Relaxed structures: P63/mmc BN(0001) on Cmcm BaPdS2(010)

14 cells of BN(0001) on 2 of BaPdS2(010), with [5-4-10] along [100]; the film is strained by +2.4% and −2.2% in the plane and +0.5% along its normal. The learned potential PET-MAD placed the film on the substrate, for up to three pairs of terminations. DFT then relaxed up to 6 Å on each side of the interface, with the rest of the substrate held and the rest of the film rigid, and the same atoms of each slab alone.

The strained slab of P63/mmc BN(0001) alone (84 B and 84 N atoms), relaxed in r2SCAN+rVV10:
168
Lattice="0 6.7771 0 -11.2096 0 0 0 0 30.24" pbc="T T F"
N -10.442 0.229 6.796
B -6.697 0.219 6.796
N -8.04 0.713 6.796
B -4.295 0.703 6.795
N -5.638 1.197 6.796
B -1.893 1.187 6.795
B -10.701 1.671 6.795
N -3.236 1.682 6.795
B -8.299 2.155 6.796
N -0.834 2.166 6.795
N -9.641 2.649 6.796
B -5.897 2.639 6.796
N -7.239 3.133 6.796
B -3.494 3.123 6.795
N -4.837 3.617 6.796
B -1.093 3.608 6.795
B -9.9 4.091 6.795
N -2.435 4.102 6.795
B -7.498 4.575 6.796
N -0.033 4.586 6.795
N -8.84 5.07 6.796
B -5.096 5.059 6.796
B -2.694 5.544 6.795
N -6.438 5.554 6.796
N -4.037 6.038 6.796
B -0.292 6.028 6.795
B -9.099 6.512 6.796
N -1.634 6.522 6.795
B -10.425 0.194 10.13
N -6.681 0.184 10.13
B -8.023 0.678 10.13
N -4.279 0.667 10.13
B -5.62 1.162 10.13
N -1.877 1.152 10.129
N -10.685 1.635 10.13
B -3.219 1.646 10.13
N -8.283 2.119 10.13
B -0.817 2.131 10.13
B -9.625 2.614 10.13
N -5.881 2.603 10.13
B -7.223 3.098 10.13
N -3.478 3.088 10.13
B -4.821 3.582 10.13
N -1.076 3.573 10.13
N -9.883 4.056 10.13
B -2.418 4.067 10.13
N -7.482 4.54 10.13
B -0.015 4.551 10.13
B -8.823 5.035 10.13
N -5.08 5.024 10.13
B -6.422 5.519 10.13
N -2.678 5.509 10.129
B -4.02 6.003 10.13
N -0.276 5.992 10.13
N -9.084 6.477 10.13
B -1.618 6.487 10.13
N -10.442 0.208 13.493
B -6.698 0.198 13.493
N -8.04 0.693 13.493
B -4.296 0.682 13.493
N -5.638 1.177 13.493
B -1.894 1.166 13.493
B -10.701 1.65 13.493
N -3.236 1.661 13.493
B -8.299 2.134 13.493
N -0.834 2.145 13.493
N -9.641 2.629 13.493
B -5.897 2.619 13.493
N -7.239 3.113 13.493
B -3.495 3.103 13.493
N -4.837 3.597 13.493
B -1.093 3.587 13.493
B -9.901 4.071 13.493
N -2.435 4.081 13.493
B -7.499 4.555 13.493
N -0.033 4.565 13.493
N -8.841 5.049 13.493
B -5.097 5.039 13.493
N -6.439 5.533 13.493
B -2.695 5.523 13.493
N -4.037 6.017 13.493
B -0.292 6.007 13.493
B -9.1 6.491 13.493
N -1.635 6.502 13.493
B -10.44 0.205 16.746
N -6.696 0.195 16.747
B -8.038 0.69 16.746
N -4.294 0.679 16.747
B -5.636 1.174 16.746
N -1.892 1.163 16.747
N -10.7 1.647 16.747
B -3.234 1.658 16.746
N -8.298 2.131 16.747
B -0.832 2.142 16.746
B -9.64 2.626 16.746
N -5.896 2.615 16.747
B -7.238 3.11 16.746
N -3.494 3.099 16.747
B -4.835 3.594 16.746
N -1.092 3.583 16.747
N -9.899 4.067 16.747
B -2.433 4.078 16.746
N -7.497 4.551 16.747
B -0.031 4.562 16.746
B -8.839 5.046 16.746
N -5.095 5.036 16.747
B -6.437 5.53 16.746
N -2.693 5.52 16.747
B -4.035 6.014 16.746
N -0.291 6.004 16.747
N -9.098 6.488 16.747
B -1.633 6.498 16.746
N -10.456 0.216 20.103
B -6.712 0.205 20.104
N -8.054 0.7 20.103
B -4.31 0.689 20.104
N -5.652 1.184 20.103
B -1.907 1.173 20.104
B -10.715 1.657 20.104
N -3.25 1.668 20.103
B -8.313 2.141 20.104
N -0.848 2.152 20.103
N -9.656 2.636 20.103
B -5.911 2.625 20.104
N -7.254 3.12 20.103
B -3.509 3.109 20.104
N -4.851 3.604 20.103
B -1.107 3.594 20.104
B -9.914 4.077 20.104
N -2.45 4.088 20.103
B -7.512 4.562 20.104
N -0.047 4.572 20.103
B -5.11 5.046 20.104
N -8.855 5.056 20.103
N -6.453 5.541 20.103
B -2.708 5.53 20.104
N -4.051 6.025 20.103
B -0.306 6.014 20.104
B -9.114 6.498 20.104
N -1.649 6.509 20.103
B -10.422 0.19 23.445
N -6.679 0.18 23.445
B -8.021 0.674 23.445
N -4.277 0.664 23.445
N -1.875 1.148 23.445
B -5.618 1.158 23.445
N -10.682 1.632 23.445
B -3.216 1.642 23.445
N -8.28 2.116 23.445
B -0.814 2.126 23.445
B -9.622 2.611 23.445
N -5.878 2.6 23.445
B -7.22 3.095 23.445
N -3.476 3.084 23.445
B -4.818 3.579 23.445
N -1.074 3.568 23.445
N -9.882 4.053 23.445
B -2.416 4.063 23.445
N -7.479 4.537 23.445
B -0.014 4.547 23.445
B -8.821 5.031 23.445
N -5.077 5.021 23.445
B -6.419 5.515 23.445
N -2.675 5.505 23.445
B -4.017 5.999 23.445
N -0.273 5.989 23.445
N -9.081 6.473 23.445
B -1.615 6.483 23.445
